Relaxed structures from a DFT study of these cases:
- the reaction O-H* + SiMe3Cl → O-SiMe3* + HCl (SiMe3Cl = chlorotrimethylsilane) on methylated amorphous SiO2 (a model of SiOCH), with 2.8 Si-CH3 and 1.4 OH per nm²
- chlorotrimethylsilane adsorbed on methylated amorphous SiO2 (a model of SiOCH), with 2.8 Si-CH3 and 1.4 OH per nm²

They can include metastable forms and reference structures, such as a clean host or a free molecule. Learned potentials proposed many of the starting structures, and made any amorphous part.

A slab (C7ClH29O56Si30), relaxed in r2SCAN+rVV10 with the first 34 atoms held:
123
Lattice="12.0481 0 0 -0.1842 12.0409 0 0 0 30" pbc="T T F"
H 6.495 8.504 6
H 1.397 2.37 6.221
H 5.891 4.253 6.189
H 11.44 11.547 6.236
O 0.269 11.59 6.618
O 0.771 2.226 6.933
O 8.161 3.645 7.092
H 10.634 4.226 7.212
Si 6.606 3.958 7.436
Si 6.571 8.685 7.449
Si 0.771 0.764 7.654
O 7.192 10.182 7.744
H 2.94 4.14 7.884
Si 9.444 3.98 8.027
O 5.941 2.668 8.148
O 7.549 7.546 8.092
O 5.076 8.57 8.086
O 2.237 0.405 8.21
O 6.488 5.182 8.481
O 9.145 0.083 8.704
O 11.695 0.874 8.784
O 9.067 5.368 8.81
O 3.884 10.753 8.875
O 9.703 2.679 8.951
Si 7.654 6.183 8.968
Si 7.948 10.878 9
Si 3.326 0.06 9.346
Si 10.2 1.178 9.301
Si 4.285 9.267 9.312
O 8.806 9.659 9.647
O 2.968 8.441 9.835
O 6.863 11.426 10.101
O 5.329 9.28 10.562
O 2.308 11.819 10.685
Si 3.014 4.298 9.33
O 3.018 5.893 9.469
O 4.474 1.163 9.663
Si 5.366 2.515 9.668
O 4.38 3.743 9.991
O 1.797 3.599 10.145
O 7.304 6.466 10.515
Si 2.85 7.023 10.58
O 6.539 2.636 10.802
O 10.323 1.084 10.903
Si 9.198 9.486 11.216
O 1.406 6.785 11.283
O 11.727 3.252 11.544
O 10.673 10.034 11.496
O 4.132 7.037 11.588
Si 1.298 3.309 11.661
O 9.016 7.971 11.72
Si 7.09 11.474 11.715
Si 10.468 2.324 11.935
O 9.044 3.155 11.88
Si 4.969 8.404 11.92
Si 7.577 2.418 12.032
Si 7.672 7.094 11.95
Si 2.004 0.289 12.132
O 7.932 0.854 12.05
O 8.17 10.356 12.1
O 1.969 1.924 12.207
O 0.313 11.831 12.334
O 6.409 7.967 12.518
O 1.686 4.566 12.64
Si 1.153 6.112 12.744
O 5.861 11.288 12.749
Si 11.438 10.605 12.798
O 3.988 9.258 12.872
O 7.997 5.962 13.03
O 11.691 6.119 13.344
O 0.282 9.352 13.288
O 2.731 11.613 13.265
O 10.766 1.805 13.422
O 7.051 2.765 13.527
H 9.215 3.895 13.722
O 1.929 7.153 13.735
O 10.43 11.24 13.918
Si 3.352 10.278 13.965
Si 1.138 8.463 14.343
Si 5.955 11.267 14.414
Si 10.305 0.701 14.517
O 9.163 4.274 14.61
Si 8.499 5.768 14.568
H 7.032 9.134 14.733
H 8.265 10.387 14.715
O 8.746 1.005 14.791
O 6.197 0.752 14.941
H 3.474 1.895 14.912
Si 7.367 1.876 14.897
Si 11.298 6.47 14.926
O 2.28 9.465 14.875
H 1.828 2.542 15.008
O 9.709 6.801 14.952
O 4.523 10.732 14.956
C 7.262 10.15 15.058
H 6.222 5.482 15.426
O 0.062 7.838 15.376
C 2.785 2.475 15.53
H 3.184 3.49 15.62
H 11.415 4.151 15.749
C 7.102 6.052 15.726
H 6.837 7.112 15.709
O 11.075 0.93 15.911
H 0.878 5.039 16.029
C 11.836 5.112 16.044
H 11.886 0.447 16.124
H 7.246 10.174 16.15
C 7.269 2.786 16.485
H 6.371 3.402 16.541
H 8.142 3.405 16.666
H 7.358 5.792 16.753
Cl 1.615 11.812 16.892
H 11.538 5.321 17.074
Si 2.583 1.7 17.203
H 7.203 2.034 17.275
H 4.884 0.873 17.413
H 0.374 2.633 17.771
C 4.205 1.431 18.061
H 4.676 2.386 18.307
C 1.349 2.598 18.261
H 1.675 3.625 18.442
H 4.071 0.871 18.988
H 1.229 2.105 19.228

A slab (C7ClH29O56Si30), relaxed in r2SCAN+rVV10 with the first 34 atoms held:
123
Lattice="12.0481 0 0 -0.1842 12.0409 0 0 0 30" pbc="T T F"
H 6.495 8.504 6
H 1.397 2.37 6.221
H 5.891 4.253 6.189
H 11.44 11.547 6.236
O 0.269 11.59 6.618
O 0.771 2.226 6.933
O 8.161 3.645 7.092
H 10.634 4.226 7.212
Si 6.606 3.958 7.436
Si 6.571 8.685 7.449
Si 0.771 0.764 7.654
O 7.192 10.182 7.744
H 2.94 4.14 7.884
Si 9.444 3.98 8.027
O 5.941 2.668 8.148
O 7.549 7.546 8.092
O 5.076 8.57 8.086
O 2.237 0.405 8.21
O 6.488 5.182 8.481
O 9.145 0.083 8.704
O 11.695 0.874 8.784
O 9.067 5.368 8.81
O 3.884 10.753 8.875
O 9.703 2.679 8.951
Si 7.654 6.183 8.968
Si 7.948 10.878 9
Si 3.326 0.06 9.346
Si 10.2 1.178 9.301
Si 4.285 9.267 9.312
O 8.806 9.659 9.647
O 2.968 8.441 9.835
O 6.863 11.426 10.101
O 5.329 9.28 10.562
O 2.308 11.819 10.685
Si 3.018 4.3 9.331
O 3.023 5.895 9.467
O 4.474 1.162 9.662
Si 5.368 2.513 9.671
O 4.384 3.742 9.992
O 1.801 3.61 10.152
O 7.304 6.463 10.515
Si 2.851 7.023 10.58
O 6.536 2.62 10.814
O 10.325 1.088 10.904
Si 9.201 9.478 11.211
O 1.408 6.789 11.284
O 11.725 3.261 11.541
O 10.682 10.024 11.468
O 4.133 7.035 11.588
Si 1.296 3.321 11.666
O 9.02 7.964 11.718
Si 7.094 11.467 11.715
Si 10.468 2.332 11.93
O 9.04 3.154 11.873
Si 4.971 8.401 11.919
Si 7.58 2.408 12.04
Si 7.675 7.088 11.95
Si 2 0.298 12.128
O 7.941 0.843 12.069
O 8.171 10.344 12.095
O 1.967 1.932 12.205
O 0.307 11.842 12.327
O 6.411 7.963 12.517
O 1.677 4.577 12.649
Si 1.149 6.126 12.749
O 5.864 11.278 12.747
Si 11.43 10.609 12.773
O 3.989 9.255 12.873
O 7.999 5.955 13.029
O 11.685 6.142 13.341
O 0.281 9.368 13.278
O 2.73 11.616 13.255
O 10.762 1.821 13.422
O 7.074 2.752 13.544
H 9.221 3.89 13.747
O 1.922 7.175 13.737
O 10.377 11.237 13.851
Si 3.351 10.284 13.953
Si 1.129 8.486 14.342
Si 5.964 11.25 14.412
Si 10.33 0.685 14.497
O 9.163 4.278 14.631
Si 8.495 5.771 14.572
H 7.071 9.117 14.661
H 8.272 10.396 14.755
O 6.239 0.727 14.947
O 8.797 1.036 14.865
Si 7.388 1.872 14.919
Si 11.292 6.494 14.924
O 9.699 6.813 14.947
O 2.268 9.496 14.876
H 1.725 1.925 15.032
C 7.262 10.119 15.046
O 4.52 10.738 14.95
H 3.464 1.616 15.142
H 6.23 5.438 15.433
O 0.047 7.868 15.371
C 2.62 2.114 15.629
H 2.811 3.189 15.622
H 11.452 4.174 15.707
C 7.086 6.051 15.717
H 6.781 7.098 15.658
O 11.296 0.696 15.786
C 11.837 5.138 16.035
H 0.881 5.087 16.052
H 7.203 10.087 16.137
H 11.35 1.428 16.41
C 7.226 2.783 16.503
H 6.281 3.325 16.556
H 8.044 3.471 16.69
H 7.341 5.839 16.755
H 1.075 11.406 16.824
H 11.508 5.308 17.062
H 2.807 11.144 17.074
H 7.216 2.031 17.296
Si 2.417 1.472 17.359
C 1.932 11.688 17.438
H 4.752 1.511 18.089
Cl 0.694 2.401 18.151
C 3.833 1.982 18.449
H 3.981 3.063 18.441
H 1.736 11.372 18.464
H 3.673 1.667 19.481

A slab (C7ClH29O56Si30), relaxed in r2SCAN+rVV10 with the first 34 atoms held:
123
Lattice="12.0481 0 0 -0.1842 12.0409 0 0 0 30" pbc="T T F"
H 6.495 8.504 6
H 1.397 2.37 6.221
H 5.891 4.253 6.189
H 11.44 11.547 6.236
O 0.269 11.59 6.618
O 0.771 2.226 6.933
O 8.161 3.645 7.092
H 10.634 4.226 7.212
Si 6.606 3.958 7.436
Si 6.571 8.685 7.449
Si 0.771 0.764 7.654
O 7.192 10.182 7.744
H 2.94 4.14 7.884
Si 9.444 3.98 8.027
O 5.941 2.668 8.148
O 7.549 7.546 8.092
O 5.076 8.57 8.086
O 2.237 0.405 8.21
O 6.488 5.182 8.481
O 9.145 0.083 8.704
O 11.695 0.874 8.784
O 9.067 5.368 8.81
O 3.884 10.753 8.875
O 9.703 2.679 8.951
Si 7.654 6.183 8.968
Si 7.948 10.878 9
Si 3.326 0.06 9.346
Si 10.2 1.178 9.301
Si 4.285 9.267 9.312
O 8.806 9.659 9.647
O 2.968 8.441 9.835
O 6.863 11.426 10.101
O 5.329 9.28 10.562
O 2.308 11.819 10.685
Si 3.015 4.302 9.33
O 3.021 5.897 9.466
O 4.474 1.162 9.662
Si 5.366 2.514 9.669
O 4.38 3.742 9.991
O 1.794 3.615 10.149
O 7.309 6.464 10.517
Si 2.853 7.024 10.581
O 6.536 2.628 10.809
O 10.325 1.088 10.904
Si 9.203 9.482 11.213
O 1.413 6.788 11.292
O 11.727 3.262 11.548
O 10.681 10.03 11.478
O 4.138 7.035 11.585
Si 1.299 3.32 11.664
O 9.021 7.969 11.721
Si 7.093 11.47 11.715
Si 10.467 2.333 11.929
O 9.041 3.158 11.87
Si 4.973 8.402 11.921
Si 7.578 2.417 12.036
Si 7.677 7.091 11.953
Si 2.004 0.296 12.129
O 7.934 0.851 12.064
O 8.177 10.355 12.096
O 1.97 1.93 12.194
O 0.312 11.84 12.337
O 6.414 7.967 12.517
O 1.685 4.574 12.65
O 5.864 11.276 12.745
Si 1.161 6.124 12.758
Si 11.437 10.606 12.783
O 3.988 9.248 12.879
O 8.002 5.96 13.035
O 2.739 11.611 13.247
O 0.28 9.358 13.283
O 10.756 1.816 13.421
O 11.699 6.128 13.359
O 7.072 2.768 13.536
H 9.222 3.895 13.74
O 1.931 7.177 13.745
O 10.399 11.234 13.879
Si 3.354 10.282 13.958
Si 1.135 8.484 14.351
Si 5.959 11.259 14.411
Si 10.311 0.684 14.492
O 9.178 4.28 14.626
Si 8.497 5.771 14.577
H 7.032 9.123 14.736
H 8.266 10.375 14.716
O 8.772 1.022 14.841
H 3.3 2.022 14.818
O 6.217 0.744 14.928
Si 7.374 1.88 14.909
Si 11.296 6.492 14.934
O 2.265 9.506 14.883
H 1.79 2.915 15.037
O 9.705 6.812 14.953
O 4.522 10.737 14.952
C 7.262 10.14 15.058
H 1.813 1.161 15.245
C 2.384 2.078 15.409
O 0.055 7.862 15.381
H 6.229 5.445 15.453
H 11.489 4.172 15.692
C 7.099 6.041 15.733
H 6.808 7.093 15.703
O 11.237 0.754 15.82
C 11.828 5.139 16.064
H 0.869 5.13 16.153
H 7.244 10.166 16.15
H 11.16 1.529 16.381
C 7.242 2.778 16.5
H 6.315 3.348 16.571
H 8.083 3.44 16.686
H 7.361 5.803 16.764
H 11.419 5.292 17.066
H 4.86 0.96 17.153
Si 2.768 2.257 17.212
H 7.215 2.019 17.286
Cl 3.661 4.137 17.459
H 3.332 12.021 17.728
C 3.974 0.971 17.79
H 0.529 3.034 17.925
H 0.727 1.283 18.17
C 1.222 2.255 18.251
H 4.283 1.143 18.823
H 1.448 2.431 19.304

A slab (C7ClH29O56Si30), relaxed in r2SCAN+rVV10 with the first 34 atoms held:
123
Lattice="12.0481 0 0 -0.1842 12.0409 0 0 0 30" pbc="T T F"
H 6.495 8.504 6
H 1.397 2.37 6.221
H 5.891 4.253 6.189
H 11.44 11.547 6.236
O 0.269 11.59 6.618
O 0.771 2.226 6.933
O 8.161 3.645 7.092
H 10.634 4.226 7.212
Si 6.606 3.958 7.436
Si 6.571 8.685 7.449
Si 0.771 0.764 7.654
O 7.192 10.182 7.744
H 2.94 4.14 7.884
Si 9.444 3.98 8.027
O 5.941 2.668 8.148
O 7.549 7.546 8.092
O 5.076 8.57 8.086
O 2.237 0.405 8.21
O 6.488 5.182 8.481
O 9.145 0.083 8.704
O 11.695 0.874 8.784
O 9.067 5.368 8.81
O 3.884 10.753 8.875
O 9.703 2.679 8.951
Si 7.654 6.183 8.968
Si 7.948 10.878 9
Si 3.326 0.06 9.346
Si 10.2 1.178 9.301
Si 4.285 9.267 9.312
O 8.806 9.659 9.647
O 2.968 8.441 9.835
O 6.863 11.426 10.101
O 5.329 9.28 10.562
O 2.308 11.819 10.685
Si 3.016 4.301 9.33
O 3.017 5.896 9.466
O 4.473 1.164 9.663
Si 5.367 2.515 9.67
O 4.382 3.744 9.99
O 1.8 3.607 10.152
O 7.31 6.465 10.516
Si 2.852 7.023 10.581
O 6.537 2.632 10.809
O 10.329 1.088 10.903
Si 9.2 9.486 11.214
O 1.414 6.784 11.294
O 10.674 10.043 11.484
O 11.732 3.258 11.55
O 4.139 7.032 11.582
Si 1.304 3.319 11.668
O 9.024 7.971 11.72
Si 7.09 11.472 11.715
Si 10.471 2.331 11.931
O 9.045 3.155 11.873
Si 4.976 8.398 11.919
Si 7.58 2.416 12.036
Si 7.681 7.091 11.952
Si 2.007 0.295 12.128
O 7.937 0.851 12.053
O 8.17 10.353 12.098
O 1.975 1.929 12.207
O 0.317 11.84 12.344
O 6.416 7.966 12.516
O 1.693 4.571 12.653
O 5.861 11.287 12.749
Si 1.165 6.12 12.762
Si 11.434 10.61 12.79
O 3.992 9.243 12.88
O 8.007 5.961 13.032
O 2.743 11.607 13.244
O 0.275 9.357 13.284
O 10.764 1.811 13.42
O 11.706 6.12 13.366
O 7.07 2.763 13.536
H 9.224 3.898 13.721
O 1.935 7.179 13.742
O 10.419 11.245 13.902
Si 3.357 10.277 13.955
Si 1.133 8.481 14.349
Si 5.954 11.27 14.416
Si 10.298 0.702 14.507
O 9.183 4.276 14.609
Si 8.503 5.765 14.575
H 7.015 9.13 14.749
H 8.257 10.374 14.707
O 8.747 0.988 14.812
O 6.199 0.755 14.939
H 3.117 1.857 14.867
Si 7.373 1.876 14.911
Si 11.3 6.481 14.943
O 2.258 9.511 14.881
O 9.709 6.806 14.956
O 4.517 10.739 14.955
C 7.255 10.148 15.06
H 1.465 2.392 15.178
H 6.239 5.419 15.447
O 0.058 7.857 15.382
H 1.981 0.717 15.549
C 2.28 1.772 15.562
C 7.1 6.027 15.727
H 6.796 7.076 15.69
H 11.406 4.176 15.795
H -0.006 0.88 15.899
O 11.083 0.914 15.907
H 0.876 5.065 16.08
C 11.833 5.138 16.081
H 7.248 10.183 16.152
C 7.284 2.771 16.506
H 6.365 3.35 16.603
H 8.141 3.416 16.674
H 7.364 5.798 16.761
Cl 3.608 4.193 17.106
H 11.524 5.365 17.104
H 4.93 1.044 17.174
H 7.272 2.004 17.286
Si 2.802 2.273 17.276
C 4.128 1.139 17.906
H 0.582 3.046 18.038
H 3.712 0.141 18.072
C 1.349 2.374 18.428
H 0.895 1.387 18.556
H 4.55 1.494 18.848
H 1.651 2.735 19.413

A slab (C7ClH29O56Si30), relaxed in r2SCAN+rVV10 with the first 34 atoms held:
123
Lattice="12.0481 0 0 -0.1842 12.0409 0 0 0 30" pbc="T T F"
H 6.495 8.504 6
H 1.397 2.37 6.221
H 5.891 4.253 6.189
H 11.44 11.547 6.236
O 0.269 11.59 6.618
O 0.771 2.226 6.933
O 8.161 3.645 7.092
H 10.634 4.226 7.212
Si 6.606 3.958 7.436
Si 6.571 8.685 7.449
Si 0.771 0.764 7.654
O 7.192 10.182 7.744
H 2.94 4.14 7.884
Si 9.444 3.98 8.027
O 5.941 2.668 8.148
O 7.549 7.546 8.092
O 5.076 8.57 8.086
O 2.237 0.405 8.21
O 6.488 5.182 8.481
O 9.145 0.083 8.704
O 11.695 0.874 8.784
O 9.067 5.368 8.81
O 3.884 10.753 8.875
O 9.703 2.679 8.951
Si 7.654 6.183 8.968
Si 7.948 10.878 9
Si 3.326 0.06 9.346
Si 10.2 1.178 9.301
Si 4.285 9.267 9.312
O 8.806 9.659 9.647
O 2.968 8.441 9.835
O 6.863 11.426 10.101
O 5.329 9.28 10.562
O 2.308 11.819 10.685
Si 3.015 4.299 9.33
O 3.014 5.893 9.467
O 4.474 1.163 9.662
Si 5.366 2.514 9.67
O 4.383 3.745 9.99
O 1.801 3.601 10.149
O 7.31 6.462 10.517
Si 2.85 7.023 10.58
O 6.535 2.627 10.811
O 10.329 1.089 10.903
Si 9.202 9.485 11.214
O 1.409 6.79 11.291
O 11.73 3.263 11.545
O 10.676 10.04 11.487
O 4.137 7.032 11.582
Si 1.303 3.316 11.667
O 9.026 7.97 11.717
Si 7.092 11.47 11.715
Si 10.468 2.336 11.925
O 9.041 3.159 11.866
Si 4.975 8.397 11.918
Si 7.581 2.411 12.035
Si 7.683 7.091 11.951
Si 2.008 0.294 12.132
O 7.942 0.847 12.054
O 8.168 10.347 12.098
O 1.971 1.928 12.209
O 0.318 11.836 12.346
O 6.416 7.962 12.515
O 1.694 4.573 12.644
Si 1.163 6.119 12.755
Si 11.431 10.611 12.795
O 5.863 11.286 12.751
O 3.997 9.242 12.882
O 8.013 5.966 13.036
O 2.747 11.603 13.242
O 0.266 9.355 13.297
O 10.754 1.82 13.415
O 11.705 6.118 13.366
O 7.076 2.749 13.54
H 9.217 3.89 13.734
O 1.935 7.175 13.738
O 10.404 11.247 13.894
Si 3.358 10.279 13.954
Si 1.134 8.476 14.348
Si 5.957 11.26 14.417
Si 10.31 0.707 14.506
O 9.173 4.276 14.619
Si 8.511 5.771 14.575
H 7.025 9.118 14.719
H 8.261 10.369 14.714
O 8.757 0.977 14.83
Si 7.38 1.86 14.912
Si 11.312 6.471 14.947
O 2.268 9.497 14.878
O 6.211 0.738 14.954
O 9.721 6.801 14.968
O 4.52 10.73 14.959
C 7.257 10.13 15.053
H 6.229 5.49 15.425
O 0.073 7.844 15.392
Cl 2.154 1.863 15.639
C 7.111 6.056 15.729
H 6.851 7.116 15.718
H 0.02 1.196 15.765
H 11.389 4.166 15.808
O 11.145 0.921 15.872
H 0.884 5.009 16.033
C 11.845 5.119 16.075
H 7.239 10.144 16.146
C 7.277 2.781 16.494
H 6.394 3.419 16.53
H 8.162 3.381 16.683
H 7.364 5.788 16.755
H 2.192 10.82 17.037
H 11.578 5.358 17.108
H 4.771 0.763 17.259
H 7.179 2.037 17.288
H 0.55 11.394 17.364
Si 2.379 1.179 17.621
C 1.593 11.468 17.678
C 4.189 1.312 18.001
H 4.521 2.352 17.991
H 0.286 2.254 18.352
H 1.659 3.346 18.571
C 1.332 2.309 18.661
H 1.663 11.091 18.703
H 4.404 0.896 18.989
H 1.389 2.023 19.714

A slab (C7ClH29O56Si30), relaxed in r2SCAN+rVV10 with the first 34 atoms held:
123
Lattice="12.0481 0 0 -0.1842 12.0409 0 0 0 30" pbc="T T F"
H 6.495 8.504 6
H 1.397 2.37 6.221
H 5.891 4.253 6.189
H 11.44 11.547 6.236
O 0.269 11.59 6.618
O 0.771 2.226 6.933
O 8.161 3.645 7.092
H 10.634 4.226 7.212
Si 6.606 3.958 7.436
Si 6.571 8.685 7.449
Si 0.771 0.764 7.654
O 7.192 10.182 7.744
H 2.94 4.14 7.884
Si 9.444 3.98 8.027
O 5.941 2.668 8.148
O 7.549 7.546 8.092
O 5.076 8.57 8.086
O 2.237 0.405 8.21
O 6.488 5.182 8.481
O 9.145 0.083 8.704
O 11.695 0.874 8.784
O 9.067 5.368 8.81
O 3.884 10.753 8.875
O 9.703 2.679 8.951
Si 7.654 6.183 8.968
Si 7.948 10.878 9
Si 3.326 0.06 9.346
Si 10.2 1.178 9.301
Si 4.285 9.267 9.312
O 8.806 9.659 9.647
O 2.968 8.441 9.835
O 6.863 11.426 10.101
O 5.329 9.28 10.562
O 2.308 11.819 10.685
Si 3.015 4.3 9.33
O 3.014 5.895 9.467
O 4.473 1.164 9.664
Si 5.367 2.516 9.67
O 4.382 3.745 9.99
O 1.8 3.604 10.152
O 7.31 6.465 10.516
Si 2.852 7.023 10.581
O 6.538 2.633 10.808
O 10.329 1.087 10.904
Si 9.201 9.485 11.214
O 1.414 6.786 11.296
O 10.676 10.039 11.483
O 11.732 3.257 11.552
O 4.14 7.032 11.581
Si 1.303 3.318 11.669
O 9.024 7.971 11.719
Si 7.091 11.471 11.715
Si 10.471 2.328 11.933
O 9.046 3.154 11.876
Si 4.976 8.398 11.919
Si 7.579 2.416 12.036
Si 7.681 7.091 11.952
Si 2.008 0.294 12.129
O 7.935 0.852 12.052
O 8.173 10.354 12.098
O 1.975 1.928 12.208
O 0.318 11.837 12.344
O 6.416 7.967 12.516
O 1.693 4.571 12.652
Si 1.165 6.12 12.762
Si 11.436 10.606 12.788
O 5.863 11.284 12.751
O 3.992 9.242 12.881
O 8.007 5.962 13.033
O 2.746 11.606 13.242
O 0.276 9.353 13.283
O 10.766 1.806 13.422
O 11.706 6.123 13.366
O 7.066 2.763 13.535
H 9.224 3.9 13.716
O 1.936 7.177 13.745
O 10.42 11.241 13.9
Si 3.358 10.277 13.955
Si 1.134 8.479 14.349
Si 5.954 11.269 14.418
Si 10.297 0.697 14.506
O 9.182 4.275 14.606
Si 8.503 5.764 14.575
H 8.256 10.368 14.705
O 8.745 0.986 14.805
H 7.011 9.129 14.764
O 6.198 0.754 14.939
H 3.126 1.818 14.886
Si 7.372 1.875 14.909
Si 11.301 6.48 14.944
O 2.257 9.511 14.88
O 9.71 6.804 14.958
O 4.517 10.738 14.956
C 7.255 10.149 15.065
H 1.471 2.35 15.19
H 6.242 5.41 15.447
O 0.059 7.857 15.384
H 1.987 0.678 15.566
C 2.286 1.733 15.577
C 7.097 6.026 15.725
H 6.786 7.071 15.677
H 11.404 4.175 15.792
H 12.031 0.832 15.915
O 11.074 0.905 15.91
H 0.877 5.058 16.078
C 11.834 5.135 16.079
H 7.255 10.192 16.157
C 7.29 2.769 16.505
H 6.375 3.353 16.606
H 8.151 3.41 16.67
H 7.359 5.808 16.761
Cl 3.588 4.165 17.129
H 11.527 5.361 17.103
H 4.948 1.046 17.198
H 7.277 2.003 17.285
Si 2.799 2.237 17.292
C 4.136 1.117 17.923
H 3.737 0.109 18.07
H 0.571 2.988 18.054
C 1.342 2.321 18.442
H 0.895 1.33 18.562
H 4.542 1.466 18.875
H 1.637 2.677 19.43

A slab (C7H28O56Si30), relaxed in r2SCAN+rVV10 with the first 34 atoms held:
121
Lattice="12.0481 0 0 -0.1842 12.0409 0 0 0 30" pbc="T T F"
H 6.495 8.504 6
H 1.397 2.37 6.221
H 5.891 4.253 6.189
H 11.44 11.547 6.236
O 0.269 11.59 6.618
O 0.771 2.226 6.933
O 8.161 3.645 7.092
H 10.634 4.226 7.212
Si 6.606 3.958 7.436
Si 6.571 8.685 7.449
Si 0.771 0.764 7.654
O 7.192 10.182 7.744
H 2.94 4.14 7.884
Si 9.444 3.98 8.027
O 5.941 2.668 8.148
O 7.549 7.546 8.092
O 5.076 8.57 8.086
O 2.237 0.405 8.21
O 6.488 5.182 8.481
O 9.145 0.083 8.704
O 11.695 0.874 8.784
O 9.067 5.368 8.81
O 3.884 10.753 8.875
O 9.703 2.679 8.951
Si 7.654 6.183 8.968
Si 7.948 10.878 9
Si 3.326 0.06 9.346
Si 10.2 1.178 9.301
Si 4.285 9.267 9.312
O 8.806 9.659 9.647
O 2.968 8.441 9.835
O 6.863 11.426 10.101
O 5.329 9.28 10.562
O 2.308 11.819 10.685
Si 3.017 4.299 9.33
O 3.013 5.893 9.47
O 4.473 1.164 9.662
Si 5.367 2.514 9.671
O 4.385 3.746 9.99
O 1.804 3.598 10.149
O 7.306 6.462 10.517
Si 2.848 7.024 10.581
O 6.535 2.624 10.814
O 10.325 1.088 10.903
Si 9.201 9.479 11.212
O 1.405 6.795 11.29
O 11.725 3.265 11.533
O 10.68 10.024 11.475
O 4.132 7.034 11.586
Si 1.297 3.316 11.664
O 9.018 7.966 11.719
Si 7.094 11.467 11.715
Si 10.468 2.336 11.923
O 9.04 3.157 11.869
Si 4.967 8.403 11.919
Si 7.581 2.409 12.038
Si 7.673 7.091 11.952
Si 2.003 0.295 12.132
O 7.939 0.845 12.062
O 8.174 10.348 12.096
O 1.962 1.929 12.212
O 0.313 11.83 12.328
O 6.407 7.963 12.516
O 1.683 4.575 12.643
O 5.864 11.273 12.745
Si 1.156 6.122 12.752
Si 11.432 10.604 12.78
O 3.978 9.253 12.87
O 8.002 5.965 13.038
O 0.272 9.354 13.286
O 2.733 11.619 13.262
O 10.767 1.822 13.41
O 11.696 6.13 13.359
O 7.081 2.75 13.544
H 9.215 3.89 13.745
O 1.929 7.17 13.742
O 10.397 11.238 13.873
Si 3.353 10.284 13.958
Si 1.134 8.478 14.345
Si 5.965 11.243 14.411
Si 10.341 0.702 14.494
O 9.172 4.282 14.628
Si 8.502 5.774 14.577
H 7.07 9.108 14.653
H 8.274 10.386 14.744
O 8.792 1.006 14.844
O 6.242 0.719 14.943
Si 7.393 1.857 14.913
Si 11.301 6.482 14.939
O 2.265 9.497 14.881
O 9.71 6.81 14.962
C 7.265 10.11 15.039
O 4.528 10.72 14.951
H 6.233 5.457 15.44
O 0.059 7.858 15.385
H 11.445 4.163 15.749
C 7.1 6.052 15.731
H 6.811 7.104 15.697
O 11.267 0.879 15.783
H 0.88 5.079 16.08
C 11.836 5.129 16.064
H 7.209 10.075 16.129
C 7.254 2.765 16.501
H 6.333 3.347 16.551
H 8.1 3.417 16.695
H 7.358 5.813 16.763
H 0.98 10.777 16.915
H 11.502 5.322 17.086
H 9.982 10.312 17.069
H 1.845 0.327 17.243
H 7.203 2.008 17.288
Si 11.426 0.386 17.357
C 0.877 11.667 17.539
H 8.908 11.625 17.572
C 9.899 11.187 17.721
H 10.278 2.385 18.241
H -0.024 2.631 18.196
C 11.242 1.902 18.419
H 1.07 11.369 18.573
H 9.957 10.836 18.755
H 11.303 1.658 19.482

A slab (C7H28O56Si30), relaxed in r2SCAN+rVV10 with the first 34 atoms held:
121
Lattice="12.0481 0 0 -0.1842 12.0409 0 0 0 30" pbc="T T F"
H 6.495 8.504 6
H 1.397 2.37 6.221
H 5.891 4.253 6.189
H 11.44 11.547 6.236
O 0.269 11.59 6.618
O 0.771 2.226 6.933
O 8.161 3.645 7.092
H 10.634 4.226 7.212
Si 6.606 3.958 7.436
Si 6.571 8.685 7.449
Si 0.771 0.764 7.654
O 7.192 10.182 7.744
H 2.94 4.14 7.884
Si 9.444 3.98 8.027
O 5.941 2.668 8.148
O 7.549 7.546 8.092
O 5.076 8.57 8.086
O 2.237 0.405 8.21
O 6.488 5.182 8.481
O 9.145 0.083 8.704
O 11.695 0.874 8.784
O 9.067 5.368 8.81
O 3.884 10.753 8.875
O 9.703 2.679 8.951
Si 7.654 6.183 8.968
Si 7.948 10.878 9
Si 3.326 0.06 9.346
Si 10.2 1.178 9.301
Si 4.285 9.267 9.312
O 8.806 9.659 9.647
O 2.968 8.441 9.835
O 6.863 11.426 10.101
O 5.329 9.28 10.562
O 2.308 11.819 10.685
Si 3.016 4.299 9.331
O 3.012 5.893 9.471
O 4.473 1.164 9.661
Si 5.367 2.514 9.671
O 4.385 3.746 9.99
O 1.803 3.599 10.15
O 7.306 6.462 10.517
Si 2.848 7.024 10.582
O 6.533 2.624 10.816
O 10.326 1.088 10.902
Si 9.203 9.479 11.211
O 1.407 6.794 11.293
O 11.726 3.266 11.535
O 10.683 10.021 11.473
O 4.133 7.035 11.586
Si 1.297 3.317 11.665
O 9.019 7.966 11.719
Si 7.095 11.467 11.715
Si 10.466 2.337 11.921
O 9.039 3.159 11.863
Si 4.968 8.403 11.919
Si 7.582 2.41 12.038
Si 7.673 7.091 11.952
Si 2.003 0.296 12.131
O 7.94 0.845 12.062
O 8.177 10.349 12.096
O 1.963 1.929 12.212
O 0.313 11.831 12.327
O 6.408 7.965 12.517
O 1.685 4.575 12.643
O 5.866 11.271 12.746
Si 1.157 6.122 12.755
Si 11.434 10.603 12.778
O 3.977 9.252 12.87
O 7.999 5.966 13.039
O 0.275 9.355 13.286
O 2.732 11.619 13.261
O 10.759 1.823 13.408
O 11.698 6.127 13.363
O 7.089 2.75 13.547
H 9.216 3.891 13.748
O 1.931 7.171 13.745
O 10.396 11.235 13.869
Si 3.353 10.285 13.957
Si 1.135 8.479 14.346
Si 5.966 11.244 14.411
Si 10.342 0.698 14.492
O 9.174 4.285 14.63
Si 8.502 5.776 14.578
H 7.059 9.105 14.67
H 8.274 10.374 14.746
O 6.241 0.721 14.941
O 8.794 0.997 14.85
Si 7.398 1.854 14.915
Si 11.3 6.484 14.941
O 2.264 9.5 14.882
O 4.528 10.722 14.95
O 9.71 6.814 14.96
C 7.263 10.109 15.045
H 6.227 5.485 15.438
O 0.061 7.859 15.386
C 7.107 6.056 15.738
H 6.84 7.115 15.729
O 11.279 0.877 15.772
H 11.425 4.171 15.772
H 0.875 5.072 16.085
C 11.832 5.135 16.074
H 7.209 10.085 16.136
C 7.264 2.765 16.501
H 6.369 3.385 16.535
H 8.135 3.383 16.705
H 1.509 11.262 16.737
H 7.365 5.789 16.763
H 10.731 9.998 16.797
H 11.506 5.347 17.096
H 1.921 0.916 17.174
Si 11.584 0.297 17.293
H 7.171 2.013 17.288
C 1.365 0.009 17.42
H 9.365 10.936 17.408
C 10.437 10.759 17.524
H 11.549 2.546 18.31
H 9.95 1.803 18.377
H 1.465 11.749 18.431
C 11.019 1.607 18.49
H 10.597 10.343 18.522
H 11.199 1.314 19.527
